Relaxed crystal structures

Ni3GeP2 (Cmc21), relaxed in r2SCAN:
{"group": "Cmc2_1", "cell": {"a": 3.402, "b": 18.278, "c": 4.916}, "sites": [["Ni", "4a", 0, 0.012, -0.009], ["Ni", "4a", 0, 0.6401, 0.0026], ["Ni", "4a", 0, 0.3354, 0], ["P", "4a", 0, 0.1086, 0.2798], ["P", "4a", 0, 0.4474, 0.2001], ["Ge", "4a", 0, 0.7791, 0.283]]}

Ni3GeP2 (Cc), no spin, relaxed in r2SCAN:
{"group": "Cc", "cell": {"a": 10.293, "b": 5.97, "c": 4.944, "beta": 92.32}, "sites": [["Ni", "4a", 0, 0.0473, 0], ["Ni", "4a", 0.2852, 0.0461, 0.0368], ["Ni", "4a", 0.6585, 0.9526, 0.0383], ["Ge", "4a", -0.0248, 0.3357, 0.3177], ["P", "4a", 0.3093, 0.3133, 0.3506], ["P", "4a", 0.6419, 0.3104, 0.2148]]}

Ni3GeP2 (Cc), relaxed in r2SCAN:
{"group": "Cc", "cell": {"a": 10.292, "b": 5.97, "c": 4.945, "beta": 92.32}, "sites": [["Ni", "4a", 0, 0.0473, 0], ["Ni", "4a", 0.2852, 0.0461, 0.0366], ["Ni", "4a", 0.6585, 0.9526, 0.0382], ["Ge", "4a", -0.0249, 0.3357, 0.3176], ["P", "4a", 0.3093, 0.3134, 0.3505], ["P", "4a", 0.6418, 0.3104, 0.2147]]}

Ni3AsP2 (Cmc21), no spin, relaxed in r2SCAN:
{"group": "Cmc2_1", "cell": {"a": 3.43, "b": 18.397, "c": 4.919}, "sites": [["Ni", "4a", 0, 0.0091, -0.009], ["Ni", "4a", 0, 0.641, 0.0078], ["Ni", "4a", 0, 0.3341, 0.0049], ["P", "4a", 0, 0.1073, 0.2783], ["P", "4a", 0, 0.4476, 0.2091], ["As", "4a", 0, 0.7823, 0.2963]]}

Ni3Ge2P (Cmcm), relaxed in r2SCAN:
{"group": "Cmcm", "cell": {"a": 3.494, "b": 18.508, "c": 4.911}, "sites": [["Ni", "4a", 0, 0, 0], ["Ni", "8f", 0, 0.3229, 0.0024], ["Ge", "4c", 0, 0.1116, 0.25], ["Ge", "4c", 0, 0.44, 0.25], ["P", "4c", 0, 0.7792, 0.25]]}

WNi3P2 (P21/m), relaxed in PBE:
{"group": "P2_1/m", "cell": {"a": 5.974, "b": 3.515, "c": 6.856, "beta": 93.45}, "sites": [["W", "2e", 0.0393, 0.25, 0.6672], ["Ni", "2e", 0.5049, 0.25, 0.8511], ["Ni", "2e", 0.1442, 0.25, 0.0664], ["Ni", "2e", 0.6313, 0.25, 0.431], ["P", "2e", 0.7522, 0.25, 0.1176], ["P", "2e", 0.2637, 0.25, 0.3741]]}

WNi3P2 (P21/m), relaxed in r2SCAN:
{"group": "P2_1/m", "cell": {"a": 5.967, "b": 3.455, "c": 6.847, "beta": 94.44}, "sites": [["W", "2e", 0.0395, 0.25, 0.6661], ["Ni", "2e", 0.4961, 0.25, 0.8549], ["Ni", "2e", 0.1433, 0.25, 0.0681], ["Ni", "2e", 0.63, 0.25, 0.428], ["P", "2e", 0.7532, 0.25, 0.1152], ["P", "2e", 0.265, 0.25, 0.3747]]}
